Relaxed crystal structures

RaAuBi (P63/mmc), relaxed in r2SCAN+rVV10:
{"group": "P6_3/mmc", "cell": {"a": 4.951, "c": 9.652}, "sites": [["Ra", "2a", 0, 0, 0], ["Au", "2c", "1/3", "2/3", 0.25], ["Bi", "2d", "1/3", "2/3", 0.75]]}

RaAuBi (P-6m2), relaxed in r2SCAN+rVV10:
{"group": "P-6m2", "cell": {"a": 4.919, "c": 4.913}, "sites": [["Ra", "1a", 0, 0, 0], ["Au", "1d", "1/3", "2/3", 0.5], ["Bi", "1f", "2/3", "1/3", 0.5]]}

RaAuBi (P-6m2), relaxed in r2SCAN:
{"group": "P-6m2", "cell": {"a": 4.949, "c": 4.974}, "sites": [["Ra", "1a", 0, 0, 0], ["Au", "1d", "1/3", "2/3", 0.5], ["Bi", "1f", "2/3", "1/3", 0.5]]}

RaAuAs (P-6m2), relaxed in r2SCAN+rVV10:
{"group": "P-6m2", "cell": {"a": 4.578, "c": 4.731}, "sites": [["Ra", "1a", 0, 0, 0], ["Au", "1d", "1/3", "2/3", 0.5], ["As", "1f", "2/3", "1/3", 0.5]]}

CaAuBi (P4/nmm), relaxed in r2SCAN+rVV10:
{"group": "P4/nmm", "origin": 2, "cell": {"a": 4.769, "c": 7.017}, "sites": [["Ca", "2c", 0.25, 0.25, 0.7227], ["Au", "2a", 0.75, 0.25, 0], ["Bi", "2c", 0.25, 0.25, 0.2573]]}

BaAgAs (P4/nmm), relaxed in r2SCAN+rVV10:
{"group": "P4/nmm", "origin": 2, "cell": {"a": 4.624, "c": 7.542}, "sites": [["Ba", "2c", 0.25, 0.25, 0.6808], ["Ag", "2a", 0.75, 0.25, 0], ["As", "2c", 0.25, 0.25, 0.2175]]}

RaAgAs (P4/nmm), relaxed in r2SCAN+rVV10:
{"group": "P4/nmm", "origin": 2, "cell": {"a": 4.72, "c": 7.696}, "sites": [["Ra", "2c", 0.25, 0.25, 0.6812], ["Ag", "2a", 0.75, 0.25, 0], ["As", "2c", 0.25, 0.25, 0.2074]]}

RaAgAs (P63/mmc), relaxed in r2SCAN+rVV10:
{"group": "P6_3/mmc", "cell": {"a": 4.659, "c": 9.276}, "sites": [["Ra", "2a", 0, 0, 0], ["Ag", "2c", "1/3", "2/3", 0.25], ["As", "2d", "1/3", "2/3", 0.75]]}

RaAuBi (P63/mmc), relaxed in r2SCAN+rVV10:
{"group": "P6_3/mmc", "cell": {"a": 4.936, "c": 19.461}, "sites": [["Ra", "2a", 0, 0, 0], ["Ra", "2b", 0, 0, 0.25], ["Au", "4f", "1/3", "2/3", 0.1265], ["Bi", "4f", "1/3", "2/3", 0.6234]]}

RaAuBi (I41md), relaxed in r2SCAN+rVV10:
{"group": "I4_1md", "cell": {"a": 4.908, "c": 17.105}, "sites": [["Ra", "4a", 0, 0, 0], ["Au", "4a", 0, 0, 0.4163], ["Bi", "4a", 0, 0, 0.5834]]}
